Relaxed structures from a DFT study of these cases:
- GaCl3 adsorbed on a full inhibitor layer of (dimethylamino)trimethylsilane (bound by SiMe3(NMe2) + H* → SiC3H9* + C2H7N; 2.7 per nm²) on amorphous Al2O3 with 7.2 OH per nm²
- the reaction O-H* + GaCl3 → O-GaCl2* + HCl at a full inhibitor layer of (dimethylamino)trimethylsilane (bound by SiMe3(NMe2) + H* → SiC3H9* + C2H7N; 2.7 per nm²) on amorphous Al2O3 with 7.2 OH per nm²
- the reaction O-[C3H9Si]* + GaCl3 → O-GaCl2* + [C3H9Si]Cl at a full inhibitor layer of (dimethylamino)trimethylsilane (bound by SiMe3(NMe2) + H* → SiC3H9* + C2H7N; 2.7 per nm²) on amorphous Al2O3 with 7.2 OH per nm²
- GaCl3 adsorbed on a full inhibitor layer of (dimethylamino)trimethylsilane (bound by SiMe3(NMe2) + H* → SiC3H9* + C2H7N; 2.7 per nm²), less one molecule per cell, on amorphous Al2O3 with 7.2 OH per nm²
- the reaction O-H* + GaCl3 → O-GaCl2* + HCl at a full inhibitor layer of (dimethylamino)trimethylsilane (bound by SiMe3(NMe2) + H* → SiC3H9* + C2H7N; 2.7 per nm²), less one molecule per cell, on amorphous Al2O3 with 7.2 OH per nm²
- the reaction O-[C3H9Si]* + GaCl3 → O-GaCl2* + [C3H9Si]Cl at a full inhibitor layer of (dimethylamino)trimethylsilane (bound by SiMe3(NMe2) + H* → SiC3H9* + C2H7N; 2.7 per nm²), less one molecule per cell, on amorphous Al2O3 with 7.2 OH per nm²

They can include metastable forms and reference structures, such as a clean host or a free molecule. Learned potentials proposed many of the starting structures, and made any amorphous part.

A slab (Al36C9Cl3GaH38O61Si3), relaxed in r2SCAN+rVV10 with the first 52 atoms held:
151
Lattice="10.3634 0 0 -0.0736 10.699 0 0 0 27.5" pbc="T T F"
H 0.559 4.656 6
H 9.607 0.713 6.199
H 5.632 10.403 6.731
O 0.467 5.129 6.829
O 9.748 10.666 6.761
H 9.216 6.821 7.071
O 5.081 10.394 7.52
H 5.85 3.325 7.611
H 1.074 0.032 7.696
O 8.667 6.339 7.703
O 9.895 2.857 7.856
O 7.309 9.059 7.923
O 7.394 1.112 8.008
O 5.21 2.731 8.013
O 2.407 3.369 8.13
Al 9.449 4.684 8.081
Al 1.776 5.05 8.104
O 2.843 6.349 8.106
Al 8.641 10.293 8.097
O 1.708 0.529 8.281
Al 1.059 2.227 8.485
Al 5.694 1.061 8.626
O 7.882 4.029 8.639
O 9.609 8.793 8.656
Al 8.473 2.212 8.85
Al 5.698 9.097 8.78
Al 8.071 7.672 8.858
O 3.776 9.044 9.201
Al 3.864 3.176 9.336
O 0.419 4.942 9.326
O 9.387 0.712 9.424
Al 3.141 7.388 9.432
O 4.031 1.361 9.509
O 6.329 7.542 9.528
Al 2.936 10.63 9.5
O 5.972 10.427 9.972
Al 6.879 4.149 10.114
O 0.801 2.328 10.245
O 5.134 4.168 10.174
Al 10.305 8.272 10.16
O 1.593 7.613 10.329
O 9.011 7.104 10.36
O 7.605 2.534 10.503
O 2.728 4.054 10.619
Al 0.226 0.58 10.739
O 4.096 6.629 10.674
Al 0.954 4.024 10.781
O 1.936 10.629 10.955
O 7.274 5.504 11.122
Al 5.875 6.843 11.183
O 9.971 9.604 11.252
Al 4.009 4.947 11.604
Al 5.884 10.109 11.638
Al 8.891 5.927 11.713
O 10.054 4.529 11.952
Al 8.014 1.805 12.084
Al 1.999 7.283 12.072
O 9.733 1.302 12.234
O 6.372 8.444 12.202
O 4.39 10.55 12.488
O 6.872 0.552 12.582
O 2.486 5.663 12.563
O 5.228 5.983 12.62
O 0.275 7.424 12.641
Al 2.557 10.395 12.692
O 4.518 3.576 12.76
Al 10.107 9.132 12.899
O 2.74 8.537 13.064
O 7.645 3.096 13.196
O 2.289 1.444 13.305
O 8.603 5.913 13.515
O 0.894 10.229 13.54
Al 0.377 1.205 13.754
Al 3.524 2.544 13.755
Al 6.026 3.343 13.784
Al 9.641 4.321 13.821
Al 7.08 8.484 13.884
O 8.826 8.615 13.95
Al 5.401 0.235 14.023
Al 2.253 5.433 14.293
Al 5.143 6.162 14.324
O 0.174 2.861 14.445
Al 9.941 7.008 14.393
O 5.067 1.909 14.478
O 0.542 5.48 14.503
O 2.593 3.735 14.729
H 1.643 3.369 14.789
O 6.653 9.978 14.79
O 6.008 4.713 14.888
O 3.498 6.589 14.89
O 6.488 7.154 14.856
O 3.886 10.001 14.867
Al 2.818 8.367 14.955
O 9.483 0.793 15.072
O 0.986 7.992 15.133
Al 7.607 5.611 15.276
O 8.621 4.132 15.357
Al 9.148 2.487 15.763
H 3.804 10.232 15.803
Al 8.057 10.578 15.761
H 1.812 1.647 15.925
O 8.915 6.77 15.887
H 0.855 8.14 16.081
O 7.588 1.547 16.292
H 8.623 7.603 16.301
H 1.059 5.039 16.712
O 2.824 8.657 16.714
C 1.916 1.592 17.005
O 8.436 9.392 16.96
H 7.017 1.738 17.051
H 5.84 9.494 17.116
H 2.981 1.718 17.231
H 1.633 0.581 17.305
H 4.866 0.204 17.398
H 2.664 4.679 17.401
O 9.722 2.847 17.526
C 1.587 4.637 17.58
Cl 7.076 5.253 17.69
C 5.117 9.936 17.804
H 4.72 6.543 17.895
Si 1.021 2.916 17.983
H 9.878 6.798 18.047
H 0.785 8.034 17.964
Si 3.662 8.787 18.106
H 1.361 5.294 18.423
C 10.234 7.73 18.481
Si 8.912 9.048 18.51
Ga 8.394 3.707 18.621
H 0.151 0.265 18.739
C 4.179 7.09 18.669
H 5.636 10.164 18.735
H 3.278 6.518 18.903
H 6.813 7.798 18.976
Cl 6.893 2.245 19.226
H 2.272 10.524 19.26
C 9.613 10.562 19.321
H 8.933 0.641 19.438
H 0.153 7.514 19.515
C 2.701 9.555 19.512
H 4.799 7.109 19.567
C 7.519 8.388 19.558
C 1.332 2.561 19.786
H 2.213 1.919 19.87
H 1.898 8.921 19.885
H 6.968 9.178 20.07
H 0.513 2.056 20.293
H 1.537 3.485 20.326
Cl 9.313 4.697 20.28
H 7.938 7.726 20.321
H 3.399 9.719 20.34
H 10.002 10.315 20.312

A slab (Al36C9H38O61Si3), relaxed in r2SCAN+rVV10 with the first 52 atoms held:
147
Lattice="10.3634 0 0 -0.0736 10.699 0 0 0 27.5" pbc="T T F"
H 0.559 4.656 6
H 9.607 0.713 6.199
H 5.632 10.403 6.731
O 0.467 5.129 6.829
O 9.748 10.666 6.761
H 9.216 6.821 7.071
O 5.081 10.394 7.52
H 5.85 3.325 7.611
H 1.074 0.032 7.696
O 8.667 6.339 7.703
O 9.895 2.857 7.856
O 7.309 9.059 7.923
O 7.394 1.112 8.008
O 5.21 2.731 8.013
O 2.407 3.369 8.13
Al 9.449 4.684 8.081
Al 1.776 5.05 8.104
O 2.843 6.349 8.106
Al 8.641 10.293 8.097
O 1.708 0.529 8.281
Al 1.059 2.227 8.485
Al 5.694 1.061 8.626
O 7.882 4.029 8.639
O 9.609 8.793 8.656
Al 8.473 2.212 8.85
Al 5.698 9.097 8.78
Al 8.071 7.672 8.858
O 3.776 9.044 9.201
Al 3.864 3.176 9.336
O 0.419 4.942 9.326
O 9.387 0.712 9.424
Al 3.141 7.388 9.432
O 4.031 1.361 9.509
O 6.329 7.542 9.528
Al 2.936 10.63 9.5
O 5.972 10.427 9.972
Al 6.879 4.149 10.114
O 0.801 2.328 10.245
O 5.134 4.168 10.174
Al 10.305 8.272 10.16
O 1.593 7.613 10.329
O 9.011 7.104 10.36
O 7.605 2.534 10.503
O 2.728 4.054 10.619
Al 0.226 0.58 10.739
O 4.096 6.629 10.674
Al 0.954 4.024 10.781
O 1.936 10.629 10.955
O 7.274 5.504 11.122
Al 5.875 6.843 11.183
O 9.971 9.604 11.252
Al 4.009 4.947 11.604
Al 5.879 10.121 11.642
Al 8.89 5.927 11.704
O 10.063 4.552 11.953
Al 8.007 1.816 12.091
Al 1.993 7.282 12.085
O 9.728 1.311 12.201
O 6.371 8.454 12.194
O 4.38 10.533 12.51
O 6.87 0.557 12.581
O 2.472 5.652 12.557
O 5.237 5.971 12.616
O 0.284 7.446 12.68
Al 2.542 10.389 12.695
O 4.499 3.595 12.8
Al 10.09 9.145 12.902
O 2.747 8.528 13.087
O 7.611 3.119 13.177
O 2.299 1.433 13.299
O 8.625 5.934 13.511
O 0.884 10.235 13.531
Al 0.37 1.221 13.716
Al 3.504 2.548 13.783
Al 6.016 3.335 13.808
Al 9.699 4.347 13.825
Al 7.073 8.52 13.873
Al 5.347 0.23 14.046
O 8.822 8.621 13.97
Al 2.255 5.397 14.29
Al 5.148 6.146 14.319
O 0.226 2.889 14.356
O 5.052 1.909 14.498
O 0.554 5.523 14.535
Al 9.963 7.053 14.455
H 1.6 3.336 14.793
O 2.57 3.712 14.774
O 6.502 7.152 14.796
O 6.609 9.995 14.793
O 9.414 0.846 14.939
O 6.045 4.721 14.923
O 3.506 6.542 14.86
O 3.857 9.998 14.929
Al 2.853 8.322 14.968
Al 7.656 5.626 15.099
O 1.005 8.037 15.208
O 8.657 4.16 15.354
Al 8.02 10.676 15.693
Al 9.263 2.52 15.783
O 8.86 6.764 15.945
H 3.828 10.169 15.884
H 0.906 8.151 16.164
O 7.631 1.629 16.313
H 8.541 7.602 16.332
O 3.029 8.425 16.729
O 8.378 9.496 16.897
H 2.995 2.413 17.022
H 1.932 5.191 17.04
H 7.071 1.862 17.056
O 10.225 2.526 17.207
H 5.76 6.761 17.177
H 0.261 5.504 17.516
H 4.364 5.732 17.55
H 5.839 9.624 17.537
H 0.64 0.152 17.619
C 1.193 5.027 17.828
C 4.95 6.588 17.891
H 1.052 9.18 17.944
C 2.618 2.358 18.047
Si 3.912 8.142 18.062
Si 0.948 3.205 18.201
H 2.57 1.307 18.34
C 5.075 9.583 18.319
C 0.438 10.007 18.302
H 4.531 10.534 18.338
Si 8.986 9.629 18.428
H 3.352 2.853 18.69
H 1.565 5.538 18.719
H 5.409 6.32 18.847
H 9.176 7.183 18.77
H 8.642 1.303 18.928
H 7.188 0.354 19.306
C 8.277 0.36 19.343
H 7.606 7.772 19.32
C 8.673 8.004 19.288
H 5.596 9.491 19.275
H 0.844 10.306 19.272
H 1.905 7.501 19.431
C 2.86 7.998 19.607
C 0.374 3.05 19.974
H 2.644 8.981 20.028
H 9.77 3.538 20.122
H 0.268 2.006 20.275
H 9.043 8.019 20.316
H 8.57 0.34 20.397
H 3.398 7.427 20.368
H 1.09 3.522 20.652

A slab (Al36C9Cl3GaH38O61Si3), relaxed in r2SCAN+rVV10 with the first 52 atoms held:
151
Lattice="10.3634 0 0 -0.0736 10.699 0 0 0 27.5" pbc="T T F"
H 0.559 4.656 6
H 9.607 0.713 6.199
H 5.632 10.403 6.731
O 0.467 5.129 6.829
O 9.748 10.666 6.761
H 9.216 6.821 7.071
O 5.081 10.394 7.52
H 5.85 3.325 7.611
H 1.074 0.032 7.696
O 8.667 6.339 7.703
O 9.895 2.857 7.856
O 7.309 9.059 7.923
O 7.394 1.112 8.008
O 5.21 2.731 8.013
O 2.407 3.369 8.13
Al 9.449 4.684 8.081
Al 1.776 5.05 8.104
O 2.843 6.349 8.106
Al 8.641 10.293 8.097
O 1.708 0.529 8.281
Al 1.059 2.227 8.485
Al 5.694 1.061 8.626
O 7.882 4.029 8.639
O 9.609 8.793 8.656
Al 8.473 2.212 8.85
Al 5.698 9.097 8.78
Al 8.071 7.672 8.858
O 3.776 9.044 9.201
Al 3.864 3.176 9.336
O 0.419 4.942 9.326
O 9.387 0.712 9.424
Al 3.141 7.388 9.432
O 4.031 1.361 9.509
O 6.329 7.542 9.528
Al 2.936 10.63 9.5
O 5.972 10.427 9.972
Al 6.879 4.149 10.114
O 0.801 2.328 10.245
O 5.134 4.168 10.174
Al 10.305 8.272 10.16
O 1.593 7.613 10.329
O 9.011 7.104 10.36
O 7.605 2.534 10.503
O 2.728 4.054 10.619
Al 0.226 0.58 10.739
O 4.096 6.629 10.674
Al 0.954 4.024 10.781
O 1.936 10.629 10.955
O 7.274 5.504 11.122
Al 5.875 6.843 11.183
O 9.971 9.604 11.252
Al 4.009 4.947 11.604
Al 5.87 10.108 11.64
Al 8.891 5.93 11.706
O 10.061 4.536 11.952
Al 7.998 1.795 12.086
Al 1.997 7.279 12.076
O 9.727 1.306 12.222
O 6.362 8.455 12.215
O 4.382 10.554 12.499
O 6.873 0.528 12.588
O 2.482 5.656 12.566
O 5.231 5.974 12.615
O 0.279 7.425 12.649
Al 2.552 10.392 12.691
O 4.492 3.586 12.781
Al 10.099 9.128 12.899
O 2.743 8.535 13.067
O 7.595 3.076 13.186
O 2.285 1.436 13.313
O 8.616 5.918 13.502
O 0.892 10.221 13.535
Al 0.372 1.194 13.736
Al 3.509 2.54 13.775
Al 6.001 3.345 13.797
Al 9.701 4.342 13.81
Al 7.083 8.547 13.904
O 8.829 8.593 13.949
Al 5.39 0.242 14.036
Al 2.262 5.423 14.3
Al 5.144 6.179 14.316
O 0.203 2.856 14.415
Al 9.938 7.031 14.419
O 5.054 1.913 14.489
O 0.553 5.504 14.512
H 1.653 3.351 14.839
O 2.596 3.728 14.77
O 6.501 7.168 14.808
O 6.648 10.031 14.844
O 6.018 4.733 14.896
O 3.5 6.584 14.877
O 3.892 9.992 14.889
O 9.428 0.791 15.008
Al 2.819 8.359 14.952
Al 7.629 5.612 15.132
O 0.975 8.012 15.156
O 8.636 4.138 15.295
Al 9.186 2.488 15.677
H 3.836 10.21 15.833
Al 8.074 0.002 15.862
O 8.868 6.735 15.909
H 0.881 8.177 16.106
H 8.565 7.559 16.33
O 7.66 1.657 16.497
H 1.747 1.327 16.75
O 2.846 8.585 16.711
H 0.624 5.355 16.933
O 8.366 9.443 16.999
H 2.337 4.894 17.113
H 3.045 2.427 17.268
H 5.837 7.353 17.253
O 9.76 2.757 17.41
H 4.468 6.257 17.523
H 5.748 10.089 17.533
H 4.322 0.337 17.601
C 2.123 1.935 17.582
C 1.361 4.911 17.603
C 4.992 7.135 17.912
Ga 7.935 2.614 18.047
Cl 7.115 4.649 17.987
H 0.33 7.468 18.006
Si 3.817 8.583 18.021
Si 0.86 3.199 18.146
C 4.791 10.198 18.05
H 0.699 10.295 18.316
H 2.371 1.245 18.39
H 9.19 6.644 18.427
H 1.456 5.558 18.475
Si 8.916 9.148 18.534
C 9.808 7.516 18.642
H 9.903 0.748 18.831
H 5.389 6.863 18.892
C 10.191 10.431 18.961
H 5.014 10.511 19.072
H 5.257 4.247 19.196
H 2.296 7.487 19.644
H 6.892 8.206 19.576
C 2.863 8.42 19.612
H 10.163 7.427 19.674
Cl 4.169 3.959 19.841
C 7.551 9.048 19.792
H 2.17 9.244 19.783
H 6.95 9.949 19.869
Cl 7.56 1.848 19.991
C 0.556 3.213 19.979
H 0.153 10.33 19.999
H 10.099 3.896 20.221
H 0.314 2.236 20.395
H 3.57 8.402 20.446
H 1.445 3.591 20.489
H 8.004 8.865 20.771

A slab (Al36C9Cl2GaH37O61Si3), relaxed in r2SCAN+rVV10 with the first 52 atoms held:
149
Lattice="10.3634 0 0 -0.0736 10.699 0 0 0 27.5" pbc="T T F"
H 0.559 4.656 6
H 9.607 0.713 6.199
H 5.632 10.403 6.731
O 0.467 5.129 6.829
O 9.748 10.666 6.761
H 9.216 6.821 7.071
O 5.081 10.394 7.52
H 5.85 3.325 7.611
H 1.074 0.032 7.696
O 8.667 6.339 7.703
O 9.895 2.857 7.856
O 7.309 9.059 7.923
O 7.394 1.112 8.008
O 5.21 2.731 8.013
O 2.407 3.369 8.13
Al 9.449 4.684 8.081
Al 1.776 5.05 8.104
O 2.843 6.349 8.106
Al 8.641 10.293 8.097
O 1.708 0.529 8.281
Al 1.059 2.227 8.485
Al 5.694 1.061 8.626
O 7.882 4.029 8.639
O 9.609 8.793 8.656
Al 8.473 2.212 8.85
Al 5.698 9.097 8.78
Al 8.071 7.672 8.858
O 3.776 9.044 9.201
Al 3.864 3.176 9.336
O 0.419 4.942 9.326
O 9.387 0.712 9.424
Al 3.141 7.388 9.432
O 4.031 1.361 9.509
O 6.329 7.542 9.528
Al 2.936 10.63 9.5
O 5.972 10.427 9.972
Al 6.879 4.149 10.114
O 0.801 2.328 10.245
O 5.134 4.168 10.174
Al 10.305 8.272 10.16
O 1.593 7.613 10.329
O 9.011 7.104 10.36
O 7.605 2.534 10.503
O 2.728 4.054 10.619
Al 0.226 0.58 10.739
O 4.096 6.629 10.674
Al 0.954 4.024 10.781
O 1.936 10.629 10.955
O 7.274 5.504 11.122
Al 5.875 6.843 11.183
O 9.971 9.604 11.252
Al 4.009 4.947 11.604
Al 5.872 10.106 11.64
Al 8.89 5.932 11.709
O 10.059 4.536 11.951
Al 8 1.794 12.085
Al 1.996 7.278 12.076
O 9.727 1.304 12.222
O 6.365 8.455 12.218
O 4.383 10.553 12.499
O 6.873 0.529 12.587
O 2.482 5.655 12.564
O 5.229 5.976 12.616
O 0.278 7.424 12.646
Al 2.553 10.392 12.69
O 4.494 3.585 12.779
Al 10.098 9.128 12.899
O 2.742 8.534 13.066
O 7.599 3.078 13.183
O 2.287 1.434 13.313
O 8.613 5.917 13.506
O 0.892 10.221 13.534
Al 0.373 1.193 13.735
Al 3.512 2.541 13.774
Al 6.005 3.345 13.794
Al 9.697 4.341 13.807
Al 7.083 8.545 13.91
O 8.828 8.592 13.948
Al 5.392 0.241 14.035
Al 2.262 5.422 14.298
Al 5.147 6.178 14.318
O 0.207 2.856 14.414
Al 9.934 7.028 14.416
O 5.057 1.912 14.487
O 0.553 5.502 14.508
H 1.649 3.35 14.827
O 2.595 3.726 14.769
O 6.501 7.168 14.819
O 6.652 10.036 14.845
O 6.018 4.731 14.892
O 3.5 6.583 14.877
O 3.894 9.988 14.89
O 9.433 0.793 15.013
Al 2.818 8.357 14.951
Al 7.627 5.606 15.157
O 0.974 8.01 15.151
O 8.641 4.135 15.293
Al 9.196 2.491 15.682
H 3.839 10.206 15.832
Al 8.073 0.012 15.866
O 8.874 6.737 15.913
H 0.875 8.18 16.099
H 8.569 7.561 16.333
O 7.67 1.669 16.501
H 1.869 1.451 16.743
O 2.839 8.583 16.712
H 0.629 5.389 16.907
O 8.358 9.447 16.998
H 2.337 4.931 17.103
H 5.808 7.335 17.269
O 9.766 2.781 17.413
H 3.107 2.497 17.456
H 5.707 10.11 17.484
H 4.272 0.338 17.622
C 2.153 1.999 17.649
C 1.359 4.952 17.588
H 4.441 6.251 17.568
Cl 7.08 4.683 17.941
C 4.968 7.135 17.94
Ga 7.914 2.677 18.03
H 0.316 7.494 18.018
Si 3.802 8.588 18.026
C 4.772 10.204 18.042
Si 0.849 3.249 18.15
H 0.686 10.311 18.288
H 2.308 1.255 18.431
H 9.179 6.667 18.447
H 1.442 5.613 18.451
Si 8.907 9.173 18.536
C 9.797 7.541 18.657
H 9.891 0.778 18.767
H 5.378 6.871 18.916
C 10.181 10.467 18.932
H 5.036 10.507 19.057
H 6.856 8.278 19.575
C 2.839 8.45 19.617
H 2.297 7.504 19.675
H 10.157 7.456 19.688
C 7.544 9.094 19.8
H 2.121 9.257 19.762
H 6.976 10.015 19.893
Cl 7.584 1.905 19.986
C 0.584 3.288 19.986
H 0.148 10.403 19.972
H 10.206 4.046 20.256
H 0.263 2.336 20.406
H 1.526 3.572 20.466
H 3.543 8.477 20.454
H 7.996 8.883 20.774

A slab (Al36C9Cl3GaH38O61Si3), relaxed in r2SCAN+rVV10 with the first 52 atoms held:
151
Lattice="10.3634 0 0 -0.0736 10.699 0 0 0 27.5" pbc="T T F"
H 0.559 4.656 6
H 9.607 0.713 6.199
H 5.632 10.403 6.731
O 0.467 5.129 6.829
O 9.748 10.666 6.761
H 9.216 6.821 7.071
O 5.081 10.394 7.52
H 5.85 3.325 7.611
H 1.074 0.032 7.696
O 8.667 6.339 7.703
O 9.895 2.857 7.856
O 7.309 9.059 7.923
O 7.394 1.112 8.008
O 5.21 2.731 8.013
O 2.407 3.369 8.13
Al 9.449 4.684 8.081
Al 1.776 5.05 8.104
O 2.843 6.349 8.106
Al 8.641 10.293 8.097
O 1.708 0.529 8.281
Al 1.059 2.227 8.485
Al 5.694 1.061 8.626
O 7.882 4.029 8.639
O 9.609 8.793 8.656
Al 8.473 2.212 8.85
Al 5.698 9.097 8.78
Al 8.071 7.672 8.858
O 3.776 9.044 9.201
Al 3.864 3.176 9.336
O 0.419 4.942 9.326
O 9.387 0.712 9.424
Al 3.141 7.388 9.432
O 4.031 1.361 9.509
O 6.329 7.542 9.528
Al 2.936 10.63 9.5
O 5.972 10.427 9.972
Al 6.879 4.149 10.114
O 0.801 2.328 10.245
O 5.134 4.168 10.174
Al 10.305 8.272 10.16
O 1.593 7.613 10.329
O 9.011 7.104 10.36
O 7.605 2.534 10.503
O 2.728 4.054 10.619
Al 0.226 0.58 10.739
O 4.096 6.629 10.674
Al 0.954 4.024 10.781
O 1.936 10.629 10.955
O 7.274 5.504 11.122
Al 5.875 6.843 11.183
O 9.971 9.604 11.252
Al 4.009 4.947 11.604
Al 5.899 10.121 11.638
Al 8.895 5.935 11.697
O 10.027 4.536 11.922
Al 8.031 1.815 12.079
Al 1.991 7.248 12.085
O 9.739 1.295 12.238
O 6.379 8.443 12.18
O 4.39 10.519 12.481
O 6.882 0.578 12.567
O 2.492 5.632 12.612
O 5.231 5.972 12.619
O 0.256 7.395 12.644
O 4.569 3.543 12.697
Al 2.549 10.387 12.695
Al 10.109 9.108 12.898
O 2.707 8.533 13.062
O 7.701 3.145 13.178
O 2.307 1.438 13.269
O 8.591 5.902 13.513
O 0.869 10.221 13.576
Al 3.544 2.546 13.704
Al 0.369 1.185 13.771
Al 6.05 3.335 13.754
Al 9.584 4.292 13.775
Al 7.071 8.481 13.857
O 8.817 8.609 13.949
Al 5.332 0.218 14.026
O 0.333 2.925 14.203
Al 5.134 6.156 14.321
O 5.078 1.906 14.447
Al 2.26 5.422 14.38
Al 9.95 6.981 14.434
O 0.524 5.437 14.48
H 1.156 3.253 14.601
O 6.588 9.958 14.737
O 2.884 3.791 14.821
O 6.502 7.137 14.81
O 6.045 4.711 14.883
O 3.516 6.631 14.875
O 3.822 10.019 14.875
O 9.379 0.999 15.045
Al 2.808 8.365 14.964
Al 7.633 5.621 15.121
O 0.967 7.964 15.147
O 8.633 4.108 15.371
Al 7.985 10.642 15.637
H 3.624 10.343 15.77
O 8.864 6.725 15.935
Al 8.915 2.504 16.066
H 0.878 8.156 16.093
O 7.358 1.532 16.223
H 8.575 7.577 16.321
Cl 2.113 1.397 16.592
H 6.572 1.763 16.735
Ga 3.023 3.366 16.693
O 2.772 8.63 16.712
O 8.41 9.444 16.796
Cl 1.967 5.136 17.304
H 5.71 7.985 17.404
O 9.61 2.532 17.616
Cl 4.961 3.237 17.646
H 4.782 6.499 17.678
C 4.992 7.499 18.071
H 9.766 5.402 18.248
Si 3.395 8.464 18.209
H 4.295 0.158 18.343
H 0.607 9.545 18.345
H 0.103 0.505 18.386
Si 8.547 9.562 18.447
H 6.207 10.126 18.625
H 7.22 0.922 18.735
H 7.645 7.259 18.775
C 10.242 10.215 18.812
H 1.278 7.329 18.944
H 5.465 7.373 19.048
C 3.664 10.154 18.964
C 7.108 10.578 19.041
Si 9.857 3.093 19.136
H 9.364 7.355 19.129
C 9.435 4.897 19.154
H 8.351 5.022 19.226
C 8.42 7.885 19.215
H 2.692 10.606 19.165
H 1.959 3.536 19.435
C 2.239 7.573 19.399
H 1.62 1.803 19.486
C 1.238 2.787 19.759
H 2.669 6.634 19.753
H 4.19 10.069 19.919
H 0.105 10.249 19.881
H 9.875 5.406 20.015
H 7.004 10.56 20.128
H 7.685 2.46 20.231
H 8.201 7.979 20.283
H 2.034 8.2 20.271
C 8.749 2.331 20.438
H 8.937 1.275 20.627
H 1.215 2.829 20.852
H 8.962 2.873 21.366

A slab (Al36C9H38O61Si3), relaxed in r2SCAN+rVV10 with the first 52 atoms held:
147
Lattice="10.3634 0 0 -0.0736 10.699 0 0 0 27.5" pbc="T T F"
H 0.559 4.656 6
H 9.607 0.713 6.199
H 5.632 10.403 6.731
O 0.467 5.129 6.829
O 9.748 10.666 6.761
H 9.216 6.821 7.071
O 5.081 10.394 7.52
H 5.85 3.325 7.611
H 1.074 0.032 7.696
O 8.667 6.339 7.703
O 9.895 2.857 7.856
O 7.309 9.059 7.923
O 7.394 1.112 8.008
O 5.21 2.731 8.013
O 2.407 3.369 8.13
Al 9.449 4.684 8.081
Al 1.776 5.05 8.104
O 2.843 6.349 8.106
Al 8.641 10.293 8.097
O 1.708 0.529 8.281
Al 1.059 2.227 8.485
Al 5.694 1.061 8.626
O 7.882 4.029 8.639
O 9.609 8.793 8.656
Al 8.473 2.212 8.85
Al 5.698 9.097 8.78
Al 8.071 7.672 8.858
O 3.776 9.044 9.201
Al 3.864 3.176 9.336
O 0.419 4.942 9.326
O 9.387 0.712 9.424
Al 3.141 7.388 9.432
O 4.031 1.361 9.509
O 6.329 7.542 9.528
Al 2.936 10.63 9.5
O 5.972 10.427 9.972
Al 6.879 4.149 10.114
O 0.801 2.328 10.245
O 5.134 4.168 10.174
Al 10.305 8.272 10.16
O 1.593 7.613 10.329
O 9.011 7.104 10.36
O 7.605 2.534 10.503
O 2.728 4.054 10.619
Al 0.226 0.58 10.739
O 4.096 6.629 10.674
Al 0.954 4.024 10.781
O 1.936 10.629 10.955
O 7.274 5.504 11.122
Al 5.875 6.843 11.183
O 9.971 9.604 11.252
Al 4.009 4.947 11.604
Al 5.878 10.122 11.643
Al 8.89 5.927 11.703
O 10.063 4.552 11.952
Al 8.007 1.816 12.091
Al 1.993 7.282 12.084
O 9.727 1.31 12.202
O 6.37 8.454 12.194
O 4.379 10.532 12.511
O 6.868 0.559 12.583
O 2.472 5.652 12.556
O 5.237 5.97 12.615
O 0.284 7.445 12.679
Al 2.541 10.388 12.694
O 4.5 3.594 12.8
Al 10.09 9.144 12.902
O 2.747 8.528 13.087
O 7.615 3.118 13.18
O 2.299 1.432 13.301
O 8.624 5.933 13.51
O 0.884 10.234 13.531
Al 0.37 1.22 13.717
Al 3.505 2.548 13.783
Al 6.017 3.335 13.807
Al 9.696 4.345 13.824
Al 7.072 8.519 13.873
Al 5.347 0.23 14.046
O 8.821 8.62 13.968
Al 2.253 5.398 14.289
Al 5.148 6.144 14.318
O 0.224 2.888 14.357
O 5.051 1.909 14.5
O 0.552 5.521 14.534
Al 9.963 7.051 14.453
H 1.6 3.337 14.791
O 2.57 3.712 14.772
O 6.5 7.152 14.797
O 6.609 9.994 14.792
O 9.413 0.845 14.939
O 6.045 4.72 14.923
O 3.505 6.541 14.858
O 3.858 9.996 14.931
Al 2.854 8.321 14.968
Al 7.655 5.626 15.099
O 1.004 8.035 15.208
O 8.657 4.16 15.356
Al 8.02 10.675 15.691
Al 9.261 2.52 15.783
O 8.859 6.764 15.944
H 3.83 10.167 15.885
H 0.901 8.147 16.164
O 7.628 1.628 16.309
H 8.543 7.604 16.33
O 3.031 8.421 16.729
O 8.383 9.495 16.895
H 7.053 1.869 17.038
H 2.949 2.341 16.983
H 1.932 5.188 17.044
O 10.217 2.521 17.21
H 5.717 6.699 17.154
H 0.249 5.486 17.484
H 5.871 9.556 17.536
H 0.634 0.174 17.615
H 4.319 5.688 17.57
C 1.18 5.022 17.819
C 4.92 6.544 17.887
H 1.063 9.205 17.923
C 2.617 2.351 18.025
Si 3.91 8.116 18.061
Si 0.948 3.199 18.195
C 5.11 9.528 18.321
C 0.444 10.023 18.292
H 4.591 10.493 18.349
H 2.584 1.321 18.384
Si 8.994 9.632 18.423
H 3.377 2.886 18.603
H 1.529 5.544 18.713
H 5.399 6.284 18.835
H 9.194 7.185 18.76
H 8.643 1.302 18.933
H 7.185 0.35 19.286
C 8.274 0.358 19.34
H 7.629 7.769 19.334
C 8.696 8.005 19.286
H 5.633 9.418 19.274
H 0.852 10.316 19.263
H 1.887 7.525 19.429
C 2.855 7.996 19.605
C 0.39 3.037 19.972
H 2.666 8.985 20.027
H 9.786 3.522 20.13
H 0.287 1.992 20.27
H 9.081 8.021 20.309
H 8.552 0.332 20.398
H 3.377 7.409 20.366
H 1.109 3.507 20.648
